Relaxed crystal structures

Bi4Te3Se3 (R3m), relaxed in r2SCAN+rVV10:
{"group": "R3m", "cell": {"a": 4.264, "c": 60.932}, "sites": [["Bi", "3a", 0, 0, 0], ["Bi", "3a", 0, 0, 0.1012], ["Bi", "3a", 0, 0, 0.4961], ["Bi", "3a", 0, 0, 0.6054], ["Te", "3a", 0, 0, 0.1919], ["Te", "3a", 0, 0, 0.6957], ["Te", "3a", 0, 0, 0.9095], ["Se", "3a", 0, 0, 0.3024], ["Se", "3a", 0, 0, 0.4101], ["Se", "3a", 0, 0, 0.7985]]}

Sb2TeS2 (R3m), relaxed in r2SCAN+rVV10:
{"group": "R3m", "cell": {"a": 4.026, "c": 28.719}, "sites": [["Sb", "3a", 0, 0, 0], ["Sb", "3a", 0, 0, 0.2121], ["Te", "3a", 0, 0, 0.3958], ["S", "3a", 0, 0, 0.6048], ["S", "3a", 0, 0, 0.8312]]}

Bi4TeS5 (Cm), relaxed in r2SCAN+rVV10:
{"group": "Cm", "cell": {"a": 19.566, "b": 4.074, "c": 7.04, "beta": 97.07}, "sites": [["Bi", "2a", 0.995, 0, 0.998], ["Bi", "2a", 0.1847, 0, 0.3902], ["Bi", "2a", 0.494, 0, 0.4967], ["Bi", "2a", 0.6829, 0, 0.8994], ["Te", "2a", 0.7792, 0, 0.593], ["S", "2a", 0.4221, 0, 0.8071], ["S", "2a", 0.9214, 0, 0.3055], ["S", "2a", 0.089, 0, 0.6971], ["S", "2a", 0.2563, 0, 0.0869], ["S", "2a", 0.587, 0, 0.195]]}
